Relaxed structures: P21/m HfSe3(001) on I-42d SiO2(110)

4 cells of HfSe3(001) on 3 of SiO2(110), with [010] along [001]; the film is strained by −2.0% and −3.6% in the plane and +1.9% along its normal. The learned potential PET-MAD placed the film on the substrate, for up to three pairs of terminations. DFT then relaxed up to 6 Å on each side of the interface, with the rest of the substrate held and the rest of the film rigid, and the same atoms of each slab alone.

The interface (24 Hf, 66 O, 72 Se and 33 Si atoms), relaxed in r2SCAN+rVV10:
195
Lattice="-5.2997 5.0174 0 -4.4754 -10.0349 0 0 0 60.48" pbc="T T F"
O -3.749 -7.956 7.359
O -4.024 -2.938 7.359
O -4.299 2.079 7.359
Si -7.87 -2.54 8.214
Si -2.845 -2.54 8.214
Si -3.119 2.477 8.214
O -7.005 -6.091 8.493
O -7.28 -1.074 8.493
O -2.255 -1.074 8.493
O -7.041 -3.53 9.181
O -2.016 -3.53 9.181
O -2.291 1.488 9.181
Si -7.246 -5.047 9.704
Si -7.521 -0.03 9.704
Si -2.496 -0.03 9.704
O -8.75 -5.293 10.236
O -3.725 -5.293 10.236
O -4 -0.275 10.236
O -6.236 -5.298 10.931
O -6.51 -0.281 10.931
O -1.485 -0.281 10.931
Si -9.763 -5.018 11.457
Si -4.739 -5.018 11.457
Si -5.013 0 11.457
O -4.287 -8.507 11.945
O -4.562 -3.489 11.945
O -4.837 1.528 11.945
O -4.425 -6.001 12.696
O -4.7 -0.984 12.696
O -4.975 4.034 12.696
Si -4.613 -7.526 13.187
Si -4.888 -2.509 13.187
Si -5.162 2.509 13.187
O -6.125 -7.797 13.678
O -6.4 -2.779 13.678
O -1.375 -2.779 13.678
O -3.613 -7.797 14.424
O -3.888 -2.779 14.424
O -4.162 2.238 14.424
Si -7.4 -2.509 14.915
Si -2.375 -2.509 14.915
Si -2.65 2.509 14.915
O -6.938 -6.001 15.406
O -7.213 -0.984 15.406
O -2.188 -0.984 15.406
O -7.075 -3.492 16.151
O -2.05 -3.492 16.151
O -2.325 1.525 16.151
Si -7.263 -5.017 16.642
Si -2.238 -5.017 16.642
Si -2.513 0 16.642
O -8.775 -5.288 17.133
O -3.75 -5.288 17.133
O -4.025 -0.271 17.133
O -6.263 -5.288 17.878
O -6.537 -0.271 17.878
O -1.512 -0.271 17.878
Si -4.75 -5.017 18.369
Si -5.025 0 18.369
Si 0 0 18.369
O -4.288 -8.51 18.86
O -4.563 -3.492 18.86
O -4.837 1.525 18.86
O -4.425 -6.001 19.606
O -4.7 -0.984 19.606
O -4.975 4.034 19.606
Si -4.613 -7.526 20.097
Si -4.888 -2.509 20.097
Si -5.162 2.509 20.097
O -6.114 -7.96 20.496
O -6.404 -2.727 20.625
O -1.365 -2.673 20.668
O -3.898 -2.84 21.316
O -4.113 2.245 21.318
O -3.631 -7.735 21.352
Si -7.041 -7.6 21.76
Si -7.416 -2.532 21.872
Si -2.433 -2.493 21.872
O -6.608 -6.074 22.12
O -7.197 -1.073 22.527
O -2.473 -0.996 22.476
O -7.187 -3.652 23.003
O -2.068 -3.513 23.05
O -2.207 1.509 23.044
Si -7.086 -5.201 23.394
O -8.508 -5.89 23.738
Si -7.414 0.029 23.68
Si -2.364 0.042 23.704
O -3.506 -5.271 24.452
O -6.059 -5.312 24.641
O -1.132 -0.409 24.648
O -3.642 0.126 24.691
O -6.228 0.002 24.76
Si -4.759 -4.425 25.043
Si -5.011 3.944 24.998
O -4.767 -2.897 25.142
O -5.096 2.333 25.28
Si -4.946 0.706 25.41
O -8.657 -5.114 26.06
Se -7.265 -2.597 27.522
Se -5.386 -0.539 27.501
Se -6.266 -6.832 27.636
Se -4.47 -4.916 27.567
Se -2.711 -3.062 27.594
Se -8.959 -4.506 27.729
Se -1.023 -1.247 27.725
Se -3.521 1.374 27.733
Hf -4.082 -7.102 29.169
Hf -6.673 -4.654 29.188
Hf -3.172 -0.89 29.185
Hf -5.823 1.631 29.206
Se -4.938 -2.755 30.234
Se -7.577 -0.262 30.238
Se -1.336 0.989 30.241
Se -4.003 3.498 30.285
Se -5.363 -5.886 31.205
Se -8.045 -3.391 31.174
Se -1.831 -2.129 31.213
Se -4.472 0.37 31.199
Hf -3.596 -4.017 32.242
Hf -6.246 -1.508 32.242
Hf -2.683 2.255 32.242
Hf -5.333 4.763 32.242
Se -4.964 -8.211 33.861
Se -3.126 -6.092 33.883
Se -7.614 -5.702 33.861
Se -5.776 -3.583 33.883
Se -4.052 -1.939 33.861
Se -2.213 0.18 33.883
Se -6.701 0.57 33.861
Se -4.863 2.689 33.883
Se -7.072 -7.575 37.185
Se -5.33 -5.962 37.158
Se -9.721 -5.066 37.185
Se -3.509 -3.812 37.185
Se -7.98 -3.453 37.158
Se -1.768 -2.199 37.158
Se -6.159 -1.303 37.185
Se -4.418 0.31 37.158
Hf -4.868 -8.013 38.811
Hf -7.518 -5.505 38.811
Hf -3.955 -1.741 38.811
Hf -6.605 0.767 38.811
Se -3.086 -6.133 39.837
Se -5.736 -3.624 39.837
Se -2.173 0.139 39.837
Se -4.823 2.647 39.837
Se -6.194 -6.758 40.806
Se -8.844 -4.25 40.806
Se -2.631 -2.995 40.806
Se -5.281 -0.487 40.806
Hf -4.412 -4.879 41.838
Hf -7.061 -2.37 41.838
Hf -0.849 -1.116 41.838
Hf -3.499 1.393 41.838
Se -3.942 -6.953 43.479
Se -6.591 -4.445 43.479
Se -4.867 -2.801 43.457
Se -3.029 -0.682 43.479
Se -7.517 -0.292 43.457
Se -1.305 0.962 43.457
Se -5.679 1.827 43.479
Se -3.954 3.471 43.457
Se -6.146 -6.824 46.754
Se -4.324 -4.673 46.781
Se -8.796 -4.315 46.754
Se -2.583 -3.061 46.754
Se -6.974 -2.164 46.781
Se -0.762 -0.91 46.781
Se -5.233 -0.552 46.754
Se -3.412 1.599 46.781
Hf -5.684 -8.875 48.408
Hf -8.334 -6.366 48.408
Hf -4.771 -2.603 48.408
Hf -7.421 -0.094 48.408
Se -3.902 -6.993 49.439
Se -6.551 -4.484 49.439
Se -2.989 -0.721 49.439
Se -5.639 1.787 49.439
Se -7.008 -7.618 50.4
Se -9.658 -5.109 50.4
Se -3.445 -3.855 50.4
Se -6.095 -1.346 50.4
Hf -5.226 -5.743 51.443
Hf -7.876 -3.235 51.443
Hf -1.664 -1.98 51.443
Hf -4.313 0.529 51.443
Se -3.054 -6.149 53.044
Se -5.704 -3.64 53.044
Se -2.141 0.123 53.044
Se -4.791 2.632 53.044
Se -4.734 -7.831 53.084
Se -7.384 -5.322 53.084
Se -3.822 -1.559 53.084
Se -6.472 0.95 53.084

The strained slab of P21/m HfSe3(001) alone (24 Hf and 72 Se atoms), relaxed in r2SCAN+rVV10:
96
Lattice="-5.2997 5.0174 0 -4.4754 -10.0349 0 0 0 40.32" pbc="T T F"
Se -6.132 -6.72 7.384
Se -8.782 -4.211 7.384
Se -2.569 -2.957 7.383
Se -5.219 -0.448 7.384
Se -4.556 -4.973 7.453
Se -7.205 -2.465 7.453
Se -0.993 -1.211 7.453
Se -3.643 1.298 7.452
Hf -4.036 -7.116 9.061
Hf -6.686 -4.608 9.06
Hf -3.123 -0.845 9.061
Hf -5.773 1.664 9.06
Se -4.903 -2.726 10.081
Se -7.553 -0.217 10.081
Se -1.34 1.037 10.081
Se -3.99 3.546 10.081
Se -5.36 -5.862 11.054
Se -8.01 -3.353 11.054
Se -1.797 -2.099 11.054
Se -4.447 0.41 11.054
Hf -3.578 -3.979 12.081
Hf -6.228 -1.47 12.081
Hf -2.666 2.293 12.081
Hf -5.315 4.801 12.081
Se -4.947 -8.173 13.701
Se -3.108 -6.054 13.723
Se -7.597 -5.664 13.701
Se -5.758 -3.545 13.723
Se -4.034 -1.901 13.701
Se -2.196 0.218 13.723
Se -6.684 0.608 13.701
Se -4.845 2.727 13.723
Se -7.054 -7.537 17.025
Se -5.313 -5.924 16.997
Se -9.704 -5.028 17.025
Se -3.491 -3.774 17.025
Se -7.962 -3.415 16.997
Se -1.75 -2.161 16.997
Se -6.141 -1.265 17.025
Se -4.4 0.348 16.997
Hf -4.851 -7.975 18.651
Hf -7.5 -5.466 18.651
Hf -3.938 -1.703 18.651
Hf -6.588 0.805 18.651
Se -3.068 -6.095 19.677
Se -5.718 -3.586 19.677
Se -2.155 0.177 19.677
Se -4.805 2.685 19.677
Se -6.176 -6.72 20.645
Se -8.826 -4.212 20.645
Se -2.614 -2.957 20.645
Se -5.264 -0.449 20.645
Hf -4.394 -4.841 21.678
Hf -7.044 -2.332 21.678
Hf -0.831 -1.078 21.678
Hf -3.481 1.431 21.678
Se -3.924 -6.915 23.319
Se -6.574 -4.407 23.319
Se -4.849 -2.763 23.297
Se -3.011 -0.644 23.319
Se -7.499 -0.254 23.297
Se -1.287 1 23.297
Se -5.661 1.865 23.319
Se -3.937 3.509 23.297
Se -6.128 -6.786 26.594
Se -4.307 -4.635 26.621
Se -8.778 -4.277 26.594
Se -2.566 -3.023 26.594
Se -6.957 -2.126 26.621
Se -0.744 -0.872 26.621
Se -5.215 -0.514 26.594
Se -3.394 1.637 26.621
Hf -5.666 -8.837 28.247
Hf -8.316 -6.328 28.247
Hf -4.753 -2.565 28.247
Hf -7.403 -0.056 28.247
Se -3.884 -6.955 29.279
Se -6.534 -4.446 29.279
Se -2.971 -0.683 29.279
Se -5.621 1.825 29.279
Se -6.99 -7.58 30.24
Se -9.64 -5.071 30.24
Se -3.427 -3.817 30.24
Se -6.077 -1.308 30.24
Hf -5.208 -5.705 31.282
Hf -7.858 -3.196 31.282
Hf -1.646 -1.942 31.282
Hf -4.296 0.567 31.282
Se -4.717 -7.793 32.924
Se -3.036 -6.111 32.884
Se -7.367 -5.284 32.924
Se -5.686 -3.602 32.884
Se -3.804 -1.521 32.924
Se -2.123 0.161 32.884
Se -6.454 0.988 32.924
Se -4.773 2.67 32.884
